Relaxed structures: I41/a CaMoO4(112) on P-421m AgYTe2(100)

2 cells of CaMoO4(112) on 3 of AgYTe2(100), with [1-10] along [010]; the film is strained by +3.0% and −3.3% in the plane and +0.6% along its normal. The learned potential PET-MAD placed the film on the substrate, for up to three pairs of terminations. DFT then relaxed up to 6 Å on each side of the interface, with the rest of the substrate held and the rest of the film rigid, and the same atoms of each slab alone.

The interface (21 Ag, 24 Ca, 24 Mo, 96 O, 42 Te and 21 Y atoms), relaxed in r2SCAN+rVV10:
228
Lattice="0 7.1244 0 -13.9011 0 0 0 0 57.6" pbc="T T F"
Te -10.379 2.335 6.666
Te -5.745 2.335 6.666
Te -1.112 2.335 6.666
Y -12.708 3.375 8.259
Y -8.074 3.375 8.259
Y -3.441 3.375 8.259
Ag -10.1 0.658 8.786
Ag -5.466 0.658 8.786
Ag -0.832 0.658 8.786
Te -10.389 5.102 9.601
Te -5.755 5.102 9.601
Te -1.122 5.102 9.601
Te -12.605 1.523 10.559
Te -7.971 1.523 10.559
Te -3.338 1.523 10.559
Ag -9.312 3.663 11.918
Ag -4.678 3.663 11.918
Ag -0.044 3.663 11.918
Y -10.242 7.074 11.916
Y -5.608 7.074 11.916
Y -0.974 7.074 11.916
Te -12.577 5.682 13.345
Te -7.944 5.682 13.345
Te -3.31 5.682 13.345
Te -10.591 2.12 14.023
Te -5.958 2.12 14.023
Te -1.324 2.12 14.023
Ag -9.267 0 15.465
Ag -4.634 0 15.465
Ag 0 0 15.465
Y -12.964 3.562 15.465
Y -8.33 3.562 15.465
Y -3.696 3.562 15.465
Te -10.591 5.004 16.907
Te -5.958 5.004 16.907
Te -1.324 5.004 16.907
Te -12.577 1.442 17.585
Te -7.944 1.442 17.585
Te -3.31 1.442 17.585
Y -10.205 0 19.027
Y -5.571 0 19.027
Y -0.937 0 19.027
Ag -9.267 3.562 19.027
Ag -4.634 3.562 19.027
Ag 0 3.562 19.027
Te -12.577 5.682 20.469
Te -7.944 5.682 20.469
Te -3.31 5.682 20.469
Te -10.591 2.12 21.147
Te -5.958 2.12 21.147
Te -1.324 2.12 21.147
Ag -9.267 0 22.589
Ag -4.634 0 22.589
Ag 0 0 22.589
Y -12.964 3.562 22.589
Y -8.33 3.562 22.589
Y -3.696 3.562 22.589
Te -10.591 5.004 24.031
Te -5.958 5.004 24.031
Te -1.324 5.004 24.031
Te -12.577 1.442 24.709
Te -7.944 1.442 24.709
Te -3.31 1.442 24.709
Ag -9.359 3.44 26.112
Ag -4.745 3.434 26.106
Y -5.61 7.116 26.147
Y -10.197 0.002 26.18
Y -0.929 0.017 26.155
Ag -0.055 3.477 26.162
Te -3.268 5.51 27.367
Te -12.505 5.521 27.532
Te -7.946 5.479 27.478
Te -1.306 2.148 28.434
Te -6.003 2.165 28.359
Te -10.46 2.163 28.484
Ag -4.555 7.119 29.146
Ag -9.396 6.917 29.311
Ag -0.192 6.949 29.259
Y -3.844 3.756 29.878
Y -12.858 3.615 29.986
Y -8.203 3.62 30.118
Te -1.416 5.214 30.919
Te -6.034 5.633 30.885
Te -10.453 5.341 31.238
O -12.126 2.595 31.83
O -4.449 2.89 31.848
O -8.043 2.672 32.298
O -0.897 2.504 32.973
O -10.237 1.021 33.12
O -3.184 0.88 33.177
O -7.641 7.003 33.284
Mo -8.558 1.363 33.479
Mo -4.748 2.944 33.592
Mo -11.857 2.963 33.554
O -0.441 6.862 33.561
Ca -8.318 4.785 33.693
Ca -4.942 6.553 33.703
Mo -1.539 1.12 33.802
O -5.869 4.308 33.796
Ca -11.952 6.606 33.758
O -12.853 4.391 33.895
Ca -1.299 4.665 33.859
O -10.256 3.461 34.203
O -5.6 1.543 34.3
O -3.273 3.46 34.449
O -12.488 1.628 34.53
O -9.798 6.236 35.022
O -2.807 6.201 35.05
O -8.319 1.824 35.193
O -1.494 1.535 35.556
O -5.731 6.212 35.91
O -12.626 6.229 35.988
O -7.963 4.516 36.074
O -0.973 4.464 36.135
O -5.346 3.393 36.529
O -12.23 3.389 36.593
Ca -6.348 1.273 36.672
Ca -9.798 3.055 36.711
Ca -13.296 1.258 36.784
Ca -2.852 3.046 36.805
Mo -13.267 4.798 36.816
Mo -6.363 4.812 36.797
Mo -9.764 6.601 36.752
Mo -2.804 6.622 36.778
O -10.774 0.912 36.97
O -3.882 0.892 36.981
O -8.152 6.996 37.412
O -1.218 6.923 37.541
O -10.398 5.181 37.602
O -3.496 5.205 37.583
O -7.712 2.751 38.112
O -0.761 2.751 38.112
O -13.265 5.188 38.538
O -6.314 5.188 38.538
O -10.574 2.736 39.074
O -3.623 2.736 39.074
O -12.799 0.967 39.153
O -5.848 0.967 39.153
O -10.193 7.001 39.634
O -3.243 7.001 39.634
Mo -11.214 1.3 39.889
Mo -4.263 1.3 39.889
Mo -7.684 3.085 39.863
Mo -0.733 3.085 39.863
Ca -11.194 4.865 39.876
Ca -4.244 4.865 39.876
Ca -7.705 6.646 39.875
Ca -0.754 6.646 39.875
O -8.7 4.511 40.12
O -1.749 4.511 40.12
O -13.043 3.405 40.592
O -6.092 3.405 40.592
O -8.326 1.65 40.682
O -1.375 1.65 40.682
O -12.59 6.313 41.216
O -5.64 6.313 41.216
O -11.193 1.626 41.642
O -4.242 1.626 41.642
O -8.502 6.299 42.178
O -1.551 6.299 42.178
O -10.727 4.529 42.257
O -3.776 4.529 42.257
O -8.121 3.439 42.739
O -1.171 3.439 42.739
Ca -9.123 1.302 42.98
Ca -2.172 1.302 42.98
Ca -12.583 3.083 42.979
Ca -5.633 3.083 42.979
Mo -9.142 4.862 42.993
Mo -2.191 4.862 42.993
Mo -12.562 6.647 42.968
Mo -5.612 6.647 42.968
O -13.579 0.949 43.225
O -6.628 0.949 43.225
O -10.971 6.968 43.696
O -4.021 6.968 43.696
O -13.205 5.213 43.786
O -6.254 5.213 43.786
O -10.519 2.751 44.32
O -3.568 2.751 44.32
O -9.121 5.188 44.746
O -2.17 5.188 44.746
O -13.376 2.741 45.28
O -6.426 2.741 45.28
O -8.682 1.01 45.369
O -1.731 1.01 45.369
O -12.985 7.044 45.895
O -6.034 7.044 45.895
Mo -7.088 1.328 46.111
Mo -0.138 1.328 46.111
Mo -10.489 3.113 46.052
Mo -3.538 3.113 46.052
Ca -7.038 4.901 46.125
Ca -0.087 4.901 46.125
Ca -10.48 6.643 46.116
Ca -3.529 6.643 46.116
O -11.535 4.509 46.322
O -4.584 4.509 46.322
O -8.906 3.482 46.783
O -1.956 3.482 46.783
O -11.103 1.676 46.884
O -4.152 1.676 46.884
O -8.411 6.424 47.464
O -1.461 6.424 47.464
O -7.051 1.757 47.839
O -0.101 1.757 47.839
O -11.222 6.293 48.427
O -4.272 6.293 48.427
O -13.556 4.443 48.537
O -6.606 4.443 48.537
Ca -11.824 1.242 49.048
Ca -4.873 1.242 49.048
Ca -8.591 3.241 49.068
Ca -1.64 3.241 49.068
O -10.938 3.392 49.089
O -3.987 3.392 49.089
Mo -11.96 4.867 49.25
Mo -5.01 4.867 49.25
Mo -8.361 6.782 49.232
Mo -1.41 6.782 49.232
O -9.403 1.074 49.603
O -2.453 1.074 49.603
O -13.693 0.033 49.812
O -6.742 0.033 49.812
O -8.914 5.339 50.052
O -1.963 5.339 50.052
O -12.132 5.115 50.914
O -5.181 5.115 50.914

The strained slab of I41/a CaMoO4(112) alone (24 Ca, 24 Mo and 96 O atoms), relaxed in r2SCAN+rVV10:
144
Lattice="0 7.1244 0 -13.9011 0 0 0 0 32" pbc="T T F"
O -11.676 2.823 6.524
O -4.726 2.822 6.524
O -7.935 2.57 7.391
O -0.984 2.57 7.39
O -10.131 0.783 7.639
O -3.18 0.782 7.639
O -7.465 6.848 7.842
O -0.514 6.848 7.842
Mo -8.508 1.14 8.218
Mo -1.557 1.139 8.217
Mo -11.846 3.05 8.193
Mo -4.895 3.05 8.193
O -12.874 4.522 8.367
O -5.923 4.522 8.366
Ca -8.267 4.678 8.359
Ca -1.317 4.677 8.359
Ca -11.995 6.675 8.373
Ca -5.045 6.675 8.373
O -10.249 3.482 8.904
O -3.299 3.482 8.903
O -12.584 1.621 9.015
O -5.634 1.621 9.015
O -9.785 6.176 9.593
O -2.834 6.176 9.593
O -8.449 1.503 9.984
O -1.499 1.503 9.984
O -12.691 6.255 10.549
O -5.74 6.255 10.549
O -7.945 4.446 10.648
O -0.995 4.446 10.648
O -12.266 3.421 11.104
O -5.315 3.421 11.103
Ca -13.32 1.283 11.317
Ca -6.37 1.283 11.317
Ca -9.817 3.035 11.308
Ca -2.866 3.035 11.308
Mo -9.752 6.605 11.319
Mo -2.801 6.605 11.319
Mo -13.311 4.817 11.377
Mo -6.36 4.818 11.377
O -10.807 0.887 11.541
O -3.857 0.887 11.541
O -8.156 6.91 12.063
O -1.205 6.911 12.063
O -10.427 5.195 12.15
O -3.477 5.195 12.151
O -7.73 2.735 12.684
O -0.78 2.735 12.684
O -13.283 5.173 13.11
O -6.333 5.173 13.11
O -10.592 2.721 13.646
O -3.642 2.721 13.646
O -12.818 0.951 13.725
O -5.867 0.951 13.725
O -10.212 6.985 14.207
O -3.261 6.985 14.207
Mo -7.702 3.07 14.436
Mo -0.752 3.07 14.436
Ca -11.213 4.849 14.449
Ca -4.263 4.849 14.449
Ca -7.723 6.63 14.448
Ca -0.773 6.63 14.448
Mo -11.233 1.284 14.461
Mo -4.282 1.284 14.461
O -8.719 4.495 14.693
O -1.768 4.495 14.693
O -13.062 3.39 15.165
O -6.111 3.39 15.165
O -8.345 1.635 15.255
O -1.394 1.635 15.255
O -12.609 6.297 15.789
O -5.659 6.297 15.789
O -11.212 1.61 16.214
O -4.261 1.61 16.214
O -10.746 4.514 16.829
O -3.795 4.514 16.829
O -8.52 6.283 16.75
O -1.57 6.283 16.75
O -8.14 3.423 17.311
O -1.189 3.423 17.311
Mo -12.581 6.632 17.54
Mo -5.63 6.632 17.54
Ca -9.141 1.287 17.553
Ca -2.191 1.287 17.553
Ca -12.602 3.068 17.552
Ca -5.652 3.068 17.552
Mo -9.161 4.846 17.565
Mo -2.21 4.846 17.565
O -13.597 0.933 17.797
O -6.647 0.933 17.797
O -10.99 6.952 18.269
O -4.039 6.952 18.269
O -13.223 5.197 18.359
O -6.273 5.197 18.359
O -10.537 2.735 18.893
O -3.587 2.735 18.893
O -9.14 5.173 19.318
O -2.189 5.173 19.318
O -8.7 0.994 19.941
O -1.75 0.994 19.941
O -13.395 2.726 19.852
O -6.445 2.726 19.852
O -13.003 7.028 20.468
O -6.053 7.028 20.468
Mo -10.508 3.097 20.624
Mo -3.557 3.097 20.624
Mo -7.107 1.312 20.684
Mo -0.156 1.312 20.684
Ca -7.056 4.886 20.698
Ca -0.106 4.886 20.698
Ca -10.499 6.628 20.689
Ca -3.548 6.628 20.689
O -11.554 4.493 20.894
O -4.603 4.493 20.894
O -8.925 3.466 21.356
O -1.974 3.466 21.356
O -11.122 1.661 21.456
O -4.171 1.661 21.456
O -8.43 6.408 22.037
O -1.479 6.408 22.037
O -7.07 1.741 22.411
O -0.119 1.741 22.411
O -11.241 6.277 22.999
O -4.29 6.277 22.999
O -13.575 4.427 23.11
O -6.625 4.427 23.11
Ca -11.843 1.226 23.621
Ca -4.892 1.226 23.621
Ca -8.609 3.225 23.64
Ca -1.659 3.225 23.64
O -10.957 3.376 23.662
O -4.006 3.376 23.662
Mo -11.979 4.852 23.822
Mo -5.028 4.852 23.822
Mo -8.379 6.767 23.805
Mo -1.429 6.767 23.805
O -9.422 1.058 24.176
O -2.471 1.058 24.176
O -13.711 0.017 24.385
O -6.761 0.017 24.385
O -8.932 5.323 24.624
O -1.982 5.323 24.624
O -12.151 5.099 25.487
O -5.2 5.099 25.487
